Relaxed structures from a DFT study of interstitial C in SiC (P63mc)

They can include metastable forms and reference structures, such as a clean host or a free molecule. Learned potentials proposed many of the starting structures, and made any amorphous part.

A periodic cell (C81Si80, charge +2), relaxed in HSE06:
161
Lattice="-6.1558 10.6622 0 7.6948 -2.6655 -10.0772 -12.3116 -5.3311 0" pbc="T T T"
Si 3.08 -0.001 -10.076
Si -4.617 2.667 -10.075
C -9.679 -0.256 -8.572
C -6.158 -5.333 -8.193
C -3.079 -5.33 -8.19
C -7.693 -2.651 -8.186
C -4.613 -2.665 -8.188
C -1.538 -2.671 -8.19
C 1.547 -2.657 -8.191
C 4.624 -2.665 -8.187
C -6.082 0.013 -8.189
C -3.052 0.002 -8.193
C -0.001 -0.023 -8.194
C 3.085 0.008 -8.187
C 1.51 2.6 -8.202
C -10.761 2.659 -8.186
C -7.648 2.723 -8.191
C -4.607 2.673 -8.186
C -1.544 2.663 -8.191
C -3.099 5.339 -8.193
C -0.072 5.339 -8.203
C -6.145 5.354 -8.193
C -8.786 0.257 -7.853
Si -4.624 -6.198 -7.554
Si -6.139 -3.571 -7.554
Si -3.074 -3.554 -7.558
Si 0.01 -3.539 -7.56
Si -4.553 -0.893 -7.552
Si -1.531 -0.901 -7.559
Si 1.546 -0.888 -7.558
Si 4.616 -0.889 -7.555
Si -0.035 1.728 -7.558
Si -3.076 1.775 -7.555
Si -1.598 4.436 -7.557
Si -7.67 4.5 -7.556
Si -4.623 4.45 -7.557
Si -3.079 7.113 -7.559
Si -6.124 1.796 -7.54
Si 3.079 1.771 -7.541
Si 1.271 4.289 -7.52
Si -0.007 7.111 -7.542
Si -7.426 -0.982 -7.43
Si -9.182 2.056 -7.432
C -7.693 -6.219 -5.662
C -9.231 -3.55 -5.655
C -6.154 -3.556 -5.661
C -3.08 -3.556 -5.668
C -10.779 -0.892 -5.683
C -4.606 -0.888 -5.66
C -1.536 -0.89 -5.666
C 1.542 -0.886 -5.663
C -12.308 1.778 -5.655
C -6.153 1.779 -5.652
C -3.076 1.777 -5.663
C -0.002 1.776 -5.669
C -10.774 4.445 -5.661
C -7.693 4.449 -5.665
C -4.618 4.444 -5.665
C -1.541 4.441 -5.668
C -6.154 7.112 -5.665
C -3.077 7.109 -5.663
C -7.661 -0.903 -5.604
C -9.232 1.812 -5.605
Si -1.543 -2.667 -5.052
Si -6.158 -5.332 -5.033
Si -7.688 -2.693 -5.005
Si -4.612 -2.667 -5.036
Si -9.231 0.001 -5.037
Si -6.121 0.012 -5.003
Si -3.068 0.002 -5.035
Si 0 0 -5.049
Si 3.079 -0.003 -5.04
Si -10.794 2.684 -5.005
Si -7.669 2.687 -5.006
Si -4.607 2.671 -5.034
Si -1.542 2.663 -5.037
Si 1.537 2.651 -5.03
Si -9.234 5.336 -5.037
Si -6.155 5.336 -5.048
Si -3.078 5.331 -5.049
Si -0.014 5.337 -5.03
Si -4.616 7.999 -5.047
Si -1.542 7.999 -5.04
C -9.233 -5.328 -3.151
C -10.775 -2.664 -3.151
C -4.621 -2.667 -3.151
C -12.311 -0.002 -3.15
C -9.237 -0.003 -3.159
C -0.002 0.011 -3.165
C -13.848 2.665 -3.151
C -9.237 5.33 -3.151
C -6.165 5.322 -3.163
C -3.068 5.324 -3.165
C -7.71 7.992 -3.166
C -7.695 -2.671 -3.133
C -6.148 0.003 -3.133
C -3.076 0.002 -3.148
C -10.777 2.669 -3.133
C -7.692 2.667 -3.136
C -4.613 2.666 -3.147
C -1.538 2.666 -3.149
C -12.313 5.331 -3.147
C -4.622 7.995 -3.142
Si -4.618 6.185 -2.576
Si -6.189 8.901 -2.578
Si -10.774 -4.442 -2.526
Si -7.692 -4.446 -2.512
Si -12.314 -1.778 -2.518
Si -9.236 -1.779 -2.516
Si -6.154 -1.778 -2.513
Si -3.088 -1.775 -2.527
Si -13.85 0.888 -2.526
Si -10.774 0.888 -2.516
Si -7.694 0.886 -2.516
Si -4.609 0.892 -2.509
Si -1.541 0.891 -2.521
Si -6.152 3.548 -2.518
Si -15.376 3.562 -2.544
Si -12.313 3.559 -2.512
Si -9.234 3.557 -2.513
Si -3.075 3.552 -2.521
Si -10.774 6.22 -2.519
Si -7.7 6.218 -2.531
C -4.623 6.163 -0.679
C -6.209 8.908 -0.681
C -10.774 -4.441 -0.628
C -12.313 -1.777 -0.625
C -9.237 -1.778 -0.626
C -6.16 -1.776 -0.624
C -13.849 0.887 -0.628
C -10.772 0.887 -0.624
C -7.698 0.882 -0.626
C -4.613 0.891 -0.618
C -1.538 0.889 -0.622
C -15.399 3.548 -0.623
C -6.159 3.54 -0.627
C -12.317 3.555 -0.619
C -9.234 3.553 -0.623
C -3.077 3.556 -0.622
C -13.853 6.215 -0.619
C -10.776 6.22 -0.624
C -7.7 6.217 -0.631
C -9.25 8.888 -0.632
Si -4.672 7.966 -0.347
Si -10.774 -2.661 -0.004
Si -7.696 -2.661 -0.004
Si -15.377 -0.003 -0.013
Si -12.306 -0.002 -0.003
Si -9.234 -0.003 0
Si -6.155 0.001 -0.002
Si -3.079 0.001 -0.001
Si 0.002 0.012 -0.014
Si -13.841 2.655 -0.008
Si -10.77 2.664 -0.004
Si -7.7 2.654 -0.006
Si -1.538 2.666 -0.006
Si -15.394 5.344 -0.009
Si -9.243 5.327 -0.004
Si -6.178 5.303 -0.025
Si -10.785 7.997 -0.005
Si -7.732 7.992 -0.027

A periodic cell (C81Si80, charge +1, net moment 1 μB), relaxed in HSE06:
161
Lattice="-6.1558 10.6622 0 7.6948 -2.6655 -10.0772 -12.3116 -5.3311 0" pbc="T T T"
Si -3.071 -5.341 -10.061
Si -4.619 -2.674 -10.068
Si -1.54 -2.668 -10.069
Si -6.154 -0.003 -10.075
Si -3.077 0.002 -10.072
Si 0.003 0.004 -10.07
Si 6.149 -0.012 -10.065
Si -1.538 2.679 -10.068
Si 4.614 2.664 -10.075
C 4.53 -2.62 -8.305
C -6.162 -5.342 -8.175
C -3.076 -5.339 -8.175
C -7.698 -2.668 -8.188
C -4.623 -2.67 -8.183
C -1.549 -2.664 -8.186
C 1.512 -2.654 -8.204
C -9.232 0 -8.185
C -6.155 -0.001 -8.189
C -3.081 0.007 -8.186
C -0.008 0.009 -8.186
C 3.056 0.015 -8.2
C -10.758 2.671 -8.219
C -7.686 2.666 -8.196
C -4.613 2.668 -8.195
C -1.537 2.688 -8.178
C 1.529 2.682 -8.191
C -6.155 5.332 -8.191
C -3.079 5.337 -8.188
C -0.005 5.359 -8.208
Si -0.067 7.189 -7.82
Si -4.616 -6.231 -7.554
Si -6.16 -3.56 -7.555
Si -3.084 -3.557 -7.557
Si -0.015 -3.552 -7.563
Si -7.69 -0.893 -7.559
Si -4.617 -0.89 -7.558
Si -1.545 -0.886 -7.559
Si 1.524 -0.881 -7.564
Si 4.587 -0.874 -7.586
Si -9.215 1.775 -7.569
Si -6.145 1.777 -7.563
Si -3.074 1.785 -7.559
Si -0.004 1.786 -7.558
Si 3.067 1.787 -7.565
Si -7.687 4.44 -7.557
Si -4.617 4.445 -7.562
Si -1.532 4.468 -7.551
Si 1.534 4.457 -7.563
Si -3.115 7.119 -7.591
C -12.717 2.051 -6.039
C -7.739 -6.184 -5.679
C -9.232 -3.555 -5.668
C -6.154 -3.578 -5.663
C -3.089 -3.56 -5.664
C -10.732 -0.929 -5.66
C -7.676 -0.906 -5.666
C -4.613 -0.897 -5.666
C -1.547 -0.888 -5.666
C 1.52 -0.883 -5.667
C -9.107 1.757 -5.672
C -6.109 1.77 -5.668
C -3.065 1.78 -5.665
C 0.001 1.781 -5.661
C -10.757 4.408 -5.65
C -7.68 4.439 -5.661
C -4.609 4.444 -5.668
C -6.193 7.107 -5.669
C -3.185 7.109 -5.683
C -1.519 4.463 -5.64
C -11.826 1.506 -5.26
Si -6.159 -5.355 -5.038
Si -7.686 -2.68 -5.039
Si -4.624 -2.674 -5.042
Si -1.56 -2.664 -5.043
Si -9.194 -0.019 -5.032
Si -6.144 -0.008 -5.045
Si -3.08 -0.001 -5.044
Si -0.014 0.002 -5.042
Si 3.046 0.021 -5.04
Si 1.553 2.631 -5.033
Si -7.612 2.668 -5.036
Si -4.594 2.67 -5.043
Si -1.539 2.657 -5.032
Si -9.216 5.337 -5.035
Si -6.15 5.336 -5.041
Si -3.087 5.339 -5.033
Si -4.688 8.005 -5.041
Si -1.778 8.088 -5.035
Si -12.257 -0.227 -4.869
Si -10.492 2.709 -4.927
C -9.234 -5.338 -3.154
C -7.695 -2.673 -3.152
C -4.623 -2.672 -3.157
C -6.161 -0.004 -3.161
C -3.086 -0.001 -3.158
C -0.002 -0.001 -3.153
C -13.849 2.648 -3.177
C -4.611 2.673 -3.159
C -12.311 5.321 -3.155
C -6.153 5.335 -3.152
C -7.7 7.998 -3.156
C -4.626 7.997 -3.153
C -10.77 -2.677 -3.143
C -9.229 -0.006 -3.147
C -10.728 2.67 -3.082
C -7.679 2.669 -3.146
C -1.538 2.66 -3.143
C -9.227 5.331 -3.147
C -3.08 5.33 -3.148
C -12.306 -0.061 -3.038
Si -10.77 -4.451 -2.52
Si -7.694 -4.448 -2.522
Si -12.311 -1.83 -2.455
Si -9.23 -1.787 -2.513
Si -6.157 -1.78 -2.523
Si -3.087 -1.781 -2.534
Si -13.858 0.871 -2.506
Si -10.754 0.871 -2.48
Si -7.69 0.889 -2.518
Si -4.63 0.896 -2.544
Si -1.545 0.882 -2.528
Si -15.399 3.551 -2.515
Si -12.305 3.553 -2.525
Si -9.196 3.572 -2.475
Si -6.145 3.56 -2.518
Si -3.077 3.55 -2.515
Si -10.771 6.217 -2.521
Si -7.692 6.225 -2.523
Si -4.621 6.221 -2.517
Si -6.163 8.886 -2.525
C -4.651 0.909 -0.666
C -10.763 -4.444 -0.631
C -12.311 -1.801 -0.583
C -9.236 -1.779 -0.619
C -6.159 -1.774 -0.628
C -13.852 0.887 -0.619
C -10.772 0.885 -0.602
C -7.706 0.895 -0.627
C -1.545 0.885 -0.637
C -15.388 3.55 -0.626
C -12.314 3.548 -0.632
C -9.225 3.565 -0.598
C -6.16 3.565 -0.626
C -3.077 3.552 -0.621
C -13.847 6.218 -0.63
C -10.773 6.22 -0.627
C -7.697 6.224 -0.63
C -4.618 6.221 -0.623
C -9.244 8.888 -0.645
C -6.156 8.885 -0.633
Si -3.124 0.02 -0.081
Si -7.694 -2.667 -0.002
Si -6.171 0.007 -0.015
Si 0.011 0.005 -0.034
Si -4.628 2.674 -0.012
Si -15.382 5.329 -0.006
Si -12.31 5.33 -0.006
Si -6.16 5.338 -0.002
Si -10.776 7.998 -0.008
Si -7.701 7.998 -0.029
Si -4.618 7.995 -0.003

A periodic cell (C81Si80, net moment 2 μB), relaxed in HSE06:
161
Lattice="-6.1558 10.6622 0 7.6948 -2.6655 -10.0772 -12.3116 -5.3311 0" pbc="T T T"
Si 4.612 -2.67 -10.072
Si -3.081 -0.003 -10.075
Si -0.005 0.002 -10.075
Si -4.619 2.665 -10.075
Si -3.078 5.329 -10.074
Si -4.632 -2.646 -10.04
Si 6.115 -0.005 -10.034
Si -7.684 2.643 -10.039
Si 1.515 7.963 -10.034
C -6.174 -5.34 -8.16
C -3.079 -5.332 -8.212
C -7.677 -2.659 -8.211
C -4.613 -2.652 -8.166
C -1.537 -2.667 -8.193
C 1.538 -2.665 -8.187
C 4.611 -2.67 -8.18
C -9.219 0.013 -8.211
C -6.15 0.003 -8.186
C -3.077 0.001 -8.186
C -0.001 0.002 -8.185
C 3.074 -0.015 -8.207
C -10.789 2.654 -8.16
C -7.681 2.663 -8.165
C -4.614 2.665 -8.185
C -1.538 2.663 -8.187
C 1.547 2.671 -8.195
C -6.157 5.334 -8.193
C -3.079 5.329 -8.185
C -0.015 5.334 -8.206
Si -4.619 -6.221 -7.557
Si -6.149 -3.554 -7.555
Si -3.075 -3.56 -7.564
Si 0.001 -3.553 -7.56
Si -7.69 -0.886 -7.566
Si -1.54 -0.889 -7.557
Si 1.537 -0.888 -7.558
Si -9.23 1.783 -7.555
Si -3.076 1.776 -7.553
Si 0.001 1.778 -7.559
Si 3.11 1.762 -7.614
Si -7.697 4.448 -7.563
Si -4.619 4.442 -7.558
Si -1.54 4.439 -7.557
Si 1.543 4.478 -7.614
Si -3.082 7.105 -7.553
Si -4.614 -0.882 -7.544
Si 4.605 -0.895 -7.542
Si -6.149 1.776 -7.545
Si -0.012 7.1 -7.542
C -9.166 -3.577 -5.754
C -10.759 -0.818 -5.754
C -6.135 -3.555 -5.667
C -3.07 -3.557 -5.669
C -7.688 -0.885 -5.668
C -4.612 -0.884 -5.654
C -1.535 -0.885 -5.662
C 1.54 -0.886 -5.661
C -9.224 1.796 -5.667
C -6.15 1.778 -5.656
C -3.07 1.778 -5.659
C -10.773 4.442 -5.661
C -4.617 4.443 -5.662
C -1.537 4.441 -5.661
C -7.692 4.452 -5.667
C -6.151 7.112 -5.665
C -3.079 7.107 -5.659
C -7.703 -6.222 -5.648
C -12.318 1.77 -5.648
C 0.029 1.793 -5.647
Si 1.633 2.72 -5.273
Si -7.664 -2.666 -5.054
Si -9.219 0.027 -5.054
Si -6.157 -5.331 -5.038
Si -4.602 -2.666 -5.042
Si -1.536 -2.669 -5.042
Si -6.149 0.003 -5.034
Si -3.073 0.001 -5.034
Si 0.008 -0.001 -5.027
Si 3.07 0.013 -5.041
Si -10.774 2.663 -5.038
Si -7.688 2.68 -5.042
Si -4.616 2.667 -5.036
Si -1.535 2.672 -5.025
Si -9.235 5.33 -5.04
Si -6.155 5.336 -5.041
Si -3.078 5.33 -5.037
Si 0.007 5.317 -5.041
Si -4.616 7.999 -5.038
Si -1.542 7.995 -5.034
C -10.303 -2.394 -3.546
C -7.582 -2.662 -3.16
C -4.582 -2.672 -3.153
C -9.175 0.096 -3.16
C -7.689 2.701 -3.153
C -9.246 5.318 -3.151
C -6.155 5.34 -3.152
C -7.708 7.962 -3.154
C -9.261 -5.309 -3.139
C -0.06 -0.089 -3.141
C -12.308 -0.036 -3.139
C -6.145 0.007 -3.147
C -3.086 -0.009 -3.146
C -13.852 2.665 -3.149
C -10.782 2.655 -3.148
C -4.653 2.667 -3.15
C -1.645 2.656 -3.14
C -12.321 5.33 -3.147
C -3.083 5.331 -3.147
C -4.616 7.996 -3.147
C -11.231 -2.931 -2.695
Si -9.02 -1.653 -2.551
Si -7.699 -4.429 -2.51
Si -6.091 -1.773 -2.518
Si -3.067 -1.786 -2.521
Si -13.85 0.891 -2.52
Si -10.766 0.876 -2.51
Si -7.66 0.943 -2.518
Si -4.617 0.89 -2.52
Si -1.561 0.874 -2.505
Si -9.244 3.548 -2.52
Si -15.385 3.554 -2.52
Si -12.313 3.553 -2.518
Si -6.167 3.571 -2.52
Si -3.141 3.553 -2.515
Si -10.775 6.216 -2.519
Si -7.708 6.201 -2.522
Si -4.618 6.223 -2.521
Si -6.186 8.829 -2.517
Si -10.86 -4.645 -2.384
Si -12.53 -1.754 -2.384
C -9.233 -1.776 -0.667
C -6.15 -1.777 -0.623
C -13.852 0.896 -0.628
C -10.779 0.882 -0.616
C -7.691 0.894 -0.623
C -4.618 0.884 -0.628
C -1.541 0.886 -0.607
C -9.24 3.549 -0.623
C -15.383 3.55 -0.627
C -12.312 3.554 -0.623
C -6.165 3.555 -0.626
C -3.102 3.553 -0.621
C -13.858 6.217 -0.616
C -10.776 6.218 -0.623
C -7.704 6.21 -0.627
C -4.62 6.219 -0.629
C -9.238 8.884 -0.628
C -6.169 8.864 -0.622
C -10.783 -4.525 -0.525
C -12.387 -1.746 -0.525
Si -10.797 -2.68 -0.053
Si -7.697 -2.666 -0.006
Si -9.235 -0.002 -0.006
Si -6.155 0 0
Si -13.849 2.666 0
Si -4.631 2.657 -0.008
Si -9.239 5.325 0
Si -6.16 5.33 -0.007
Si -3.077 5.334 -0.013
Si -7.71 7.987 -0.008
Si -4.613 7.997 -0.013

A periodic cell (C81Si80, charge -1, net moment 1 μB), relaxed in HSE06:
161
Lattice="-6.1558 10.6622 0 7.6948 -2.6655 -10.0772 -12.3116 -5.3311 0" pbc="T T T"
Si -3.076 -5.348 -10.052
Si -4.619 -2.677 -10.072
Si -1.544 -2.668 -10.07
Si 0.005 0.006 -10.067
Si 6.149 -0.019 -10.058
Si -1.532 2.682 -10.062
Si 3.077 5.331 -10.075
C 4.504 -2.608 -8.335
C -3.086 -5.351 -8.166
C -6.163 -5.349 -8.171
C -7.696 -2.672 -8.187
C -4.625 -2.673 -8.184
C -1.556 -2.668 -8.185
C 1.509 -2.656 -8.199
C -9.227 -0.004 -8.182
C -6.152 -0.002 -8.19
C -3.081 0.008 -8.187
C -0.009 0.007 -8.184
C 3.058 0.012 -8.197
C -10.76 2.648 -8.222
C -7.684 2.662 -8.192
C -4.609 2.67 -8.194
C -1.534 2.696 -8.175
C 1.532 2.677 -8.192
C -6.156 5.332 -8.188
C -3.074 5.341 -8.187
C 0.01 5.348 -8.223
Si -0.109 7.189 -7.742
Si -6.162 -3.571 -7.553
Si -3.09 -3.569 -7.555
Si -0.016 -3.55 -7.561
Si -7.691 -0.895 -7.558
Si -4.616 -0.892 -7.559
Si -1.547 -0.887 -7.56
Si 1.526 -0.882 -7.559
Si 4.595 -0.899 -7.564
Si -9.228 1.772 -7.554
Si -6.143 1.778 -7.56
Si -3.067 1.791 -7.559
Si -0.002 1.79 -7.557
Si 3.065 1.78 -7.56
Si -7.691 4.435 -7.553
Si -4.609 4.45 -7.561
Si 1.533 4.457 -7.552
Si -3.094 7.126 -7.574
Si -4.638 -6.27 -7.535
Si -1.514 4.493 -7.539
C -12.785 2.093 -6.081
C -7.786 -6.135 -5.667
C -9.237 -3.552 -5.665
C -6.156 -3.58 -5.662
C -3.097 -3.565 -5.661
C -10.707 -0.977 -5.659
C -7.67 -0.908 -5.666
C -4.612 -0.898 -5.666
C -1.553 -0.889 -5.666
C 1.505 -0.876 -5.663
C -9.079 1.761 -5.662
C -6.093 1.773 -5.666
C -3.056 1.783 -5.664
C 0.001 1.779 -5.66
C -7.676 4.438 -5.658
C -4.602 4.451 -5.668
C -6.21 7.111 -5.668
C -3.224 7.131 -5.675
C -10.759 4.397 -5.638
C -1.506 4.468 -5.638
C -11.787 1.481 -5.32
Si -1.742 8.094 -5.095
Si -6.176 -5.373 -5.048
Si -10.752 -2.703 -5.033
Si -7.691 -2.683 -5.043
Si -4.629 -2.679 -5.044
Si -1.57 -2.667 -5.044
Si -9.202 -0.018 -5.043
Si -6.143 -0.006 -5.049
Si -3.081 0.003 -5.046
Si -0.02 0.005 -5.042
Si 3.032 0.036 -5.036
Si -7.608 2.664 -5.034
Si -4.584 2.678 -5.047
Si -1.529 2.675 -5.034
Si -9.228 5.321 -5.035
Si -6.149 5.339 -5.043
Si -3.069 5.366 -5.045
Si -4.701 8.011 -5.039
Si -12.215 -0.175 -4.913
Si -10.54 2.661 -4.935
C -7.696 -2.673 -3.151
C -4.624 -2.672 -3.157
C -6.161 -0.004 -3.164
C -3.087 0.001 -3.159
C -0.006 0 -3.153
C -13.847 2.654 -3.192
C -4.606 2.678 -3.162
C -12.312 5.32 -3.155
C -6.15 5.337 -3.153
C -3.076 5.335 -3.152
C -7.702 8 -3.158
C -9.242 -5.335 -3.146
C -10.771 -2.683 -3.138
C -9.229 -0.007 -3.148
C -10.706 2.681 -3.065
C -7.669 2.671 -3.14
C -1.536 2.66 -3.143
C -9.224 5.333 -3.145
C -4.631 8.001 -3.15
C -12.299 -0.068 -3.049
Si -10.772 -4.452 -2.512
Si -7.695 -4.452 -2.523
Si -12.308 -1.821 -2.461
Si -9.235 -1.787 -2.514
Si -6.159 -1.78 -2.523
Si -3.087 -1.781 -2.532
Si -13.842 0.878 -2.528
Si -10.761 0.879 -2.494
Si -7.693 0.89 -2.52
Si -4.632 0.9 -2.548
Si -1.544 0.886 -2.525
Si -15.389 3.547 -2.527
Si -12.299 3.543 -2.539
Si -9.195 3.571 -2.471
Si -6.141 3.562 -2.517
Si -3.07 3.556 -2.518
Si -10.773 6.213 -2.523
Si -7.691 6.225 -2.524
Si -4.614 6.225 -2.52
Si -6.163 8.887 -2.521
C -4.657 0.912 -0.678
C -10.767 -4.448 -0.627
C -12.312 -1.806 -0.581
C -9.238 -1.782 -0.616
C -6.159 -1.774 -0.627
C -13.85 0.887 -0.626
C -10.771 0.884 -0.604
C -7.707 0.894 -0.626
C -1.545 0.882 -0.638
C -15.386 3.548 -0.629
C -12.312 3.549 -0.633
C -9.218 3.57 -0.59
C -6.156 3.565 -0.626
C -3.075 3.551 -0.621
C -13.848 6.217 -0.628
C -10.771 6.221 -0.626
C -7.693 6.223 -0.636
C -4.615 6.22 -0.624
C -9.241 8.887 -0.647
C -6.155 8.883 -0.636
Si -3.13 0.024 -0.077
Si -7.695 -2.667 0
Si -6.169 0.009 -0.008
Si 0.008 -0.004 -0.014
Si -13.847 2.661 -0.002
Si -10.769 2.669 0.001
Si -4.626 2.671 -0.005
Si -15.385 5.326 -0.001
Si -12.308 5.329 -0.007
Si -6.158 5.339 0.001
Si -3.077 5.329 0.001
Si -10.771 8.002 -0.001
Si -7.694 7.997 -0.017

A periodic cell (C81Si80, charge -1, net moment 1 μB), relaxed in HSE06:
161
Lattice="-6.1558 10.6622 0 7.6948 -2.6655 -10.0772 -12.3116 -5.3311 0" pbc="T T T"
Si 0.017 -5.335 -10.074
Si -6.168 0.02 -10.069
Si -7.689 2.664 -10.069
Si -4.673 -2.604 -10.006
Si 6.067 0.019 -10.008
C -3.094 -5.32 -8.27
C -7.686 -2.662 -8.201
C -1.538 -2.668 -8.195
C 1.538 -2.668 -8.19
C 4.615 -2.672 -8.189
C -9.233 0 -8.19
C -6.155 0.01 -8.178
C -3.079 0.002 -8.185
C -0.006 -0.001 -8.186
C 3.069 -0.016 -8.197
C -10.772 2.666 -8.195
C -7.691 2.667 -8.185
C -4.614 2.665 -8.188
C -1.538 2.666 -8.189
C 1.543 2.66 -8.187
C -6.151 5.327 -8.188
C -3.076 5.328 -8.187
C 0.001 5.329 -8.191
C -6.188 -5.342 -8.144
C -4.62 -2.63 -8.14
Si -4.598 -6.205 -7.589
Si -6.15 -3.554 -7.552
Si -3.081 -3.578 -7.588
Si -0.003 -3.558 -7.564
Si -7.693 -0.888 -7.559
Si -1.543 -0.895 -7.558
Si 1.533 -0.891 -7.557
Si -9.233 1.781 -7.564
Si -6.16 1.785 -7.553
Si -3.078 1.777 -7.556
Si -0.003 1.776 -7.555
Si 3.1 1.761 -7.585
Si -4.62 4.441 -7.557
Si -1.538 4.443 -7.558
Si 1.54 4.444 -7.56
Si -7.73 4.464 -7.6
Si -3.079 7.105 -7.559
Si 0.005 7.11 -7.562
Si -4.616 -0.872 -7.53
Si 4.607 -0.902 -7.542
C -7.685 -6.238 -5.661
C -9.176 -3.586 -5.719
C -6.129 -3.563 -5.666
C -3.065 -3.558 -5.675
C -10.774 -0.895 -5.664
C -7.688 -0.897 -5.663
C -1.535 -0.886 -5.662
C 1.543 -0.887 -5.662
C -12.308 1.768 -5.668
C -9.233 1.767 -5.669
C -6.159 1.775 -5.662
C -3.079 1.78 -5.662
C 0.002 1.786 -5.655
C -10.762 4.432 -5.675
C -7.697 4.441 -5.682
C -4.619 4.441 -5.661
C -1.546 4.446 -5.664
C -6.151 7.108 -5.667
C -3.078 7.107 -5.662
C -4.61 -0.878 -5.642
Si 1.604 2.632 -5.115
Si -7.702 2.667 -5.051
Si -9.23 5.327 -5.052
Si -9.212 -5.348 -5.044
Si -6.139 -5.344 -5.048
Si -7.658 -2.681 -5.048
Si -4.593 -2.669 -5.043
Si -1.534 -2.666 -5.046
Si -9.232 -0.011 -5.04
Si -6.154 -0.001 -5.032
Si -3.07 0.007 -5.028
Si 0.006 0.008 -5.036
Si -10.769 2.658 -5.044
Si -4.627 2.665 -5.04
Si -1.548 2.679 -5.031
Si -6.164 5.328 -5.049
Si -3.086 5.333 -5.034
Si -0.009 5.324 -5.034
Si -4.616 7.999 -5.039
Si -1.533 7.988 -5.039
C -10.359 -2.877 -3.333
C -9.166 -5.407 -3.164
C -7.558 -2.687 -3.168
C -4.561 -2.669 -3.152
C -9.236 -0.028 -3.156
C 0.015 0.026 -3.153
C -12.379 0.061 -3.154
C -13.848 2.67 -3.155
C -7.715 2.657 -3.158
C -4.672 2.664 -3.154
C -1.665 2.69 -3.154
C -12.28 5.314 -3.155
C -9.226 5.323 -3.155
C -6.168 5.329 -3.155
C -7.676 8.002 -3.154
C -6.15 -0.004 -3.146
C -3.063 0.012 -3.14
C -10.773 2.639 -3.15
C -3.105 5.344 -3.142
C -4.616 8.002 -3.149
Si -10.685 -4.531 -2.525
Si -7.658 -4.461 -2.526
Si -9.074 -1.809 -2.536
Si -6.086 -1.785 -2.52
Si -3.049 -1.77 -2.519
Si -13.885 0.937 -2.513
Si -10.791 0.851 -2.506
Si -7.701 0.88 -2.521
Si -4.619 0.89 -2.519
Si -1.528 0.926 -2.502
Si -15.369 3.531 -2.517
Si -12.302 3.542 -2.521
Si -9.245 3.543 -2.523
Si -6.193 3.552 -2.522
Si -3.172 3.561 -2.514
Si -10.754 6.216 -2.524
Si -7.697 6.222 -2.523
Si -4.639 6.228 -2.519
Si -6.149 8.901 -2.521
C -11.199 -2.455 -2.28
Si -12.681 -1.586 -2.345
C -10.748 -4.506 -0.635
C -9.159 -1.77 -0.648
C -6.13 -1.781 -0.625
C -13.883 0.934 -0.62
C -10.791 0.872 -0.611
C -7.698 0.892 -0.626
C -4.621 0.887 -0.627
C -1.539 0.915 -0.61
C -9.246 3.549 -0.625
C -15.39 3.556 -0.622
C -12.312 3.552 -0.623
C -6.186 3.556 -0.626
C -3.148 3.562 -0.62
C -13.839 6.214 -0.626
C -10.767 6.22 -0.626
C -7.702 6.22 -0.626
C -4.635 6.228 -0.625
C -9.223 8.89 -0.624
C -6.162 8.889 -0.627
C -12.541 -1.647 -0.463
Si -10.857 -2.617 -0.35
Si -12.3 -5.321 -0.006
Si -9.233 -0.019 -0.009
Si -6.157 -0.005 -0.005
Si -3.074 0.005 -0.002
Si -10.78 2.655 0.001
Si -7.71 2.663 0
Si -4.655 2.661 -0.002
Si -12.307 5.33 -0.002
Si -9.236 5.327 -0.002
Si -6.166 5.332 -0.001
Si -3.093 5.343 -0.006
Si -10.759 7.997 0
Si -7.692 7.998 -0.003
Si -4.621 8.006 -0.003
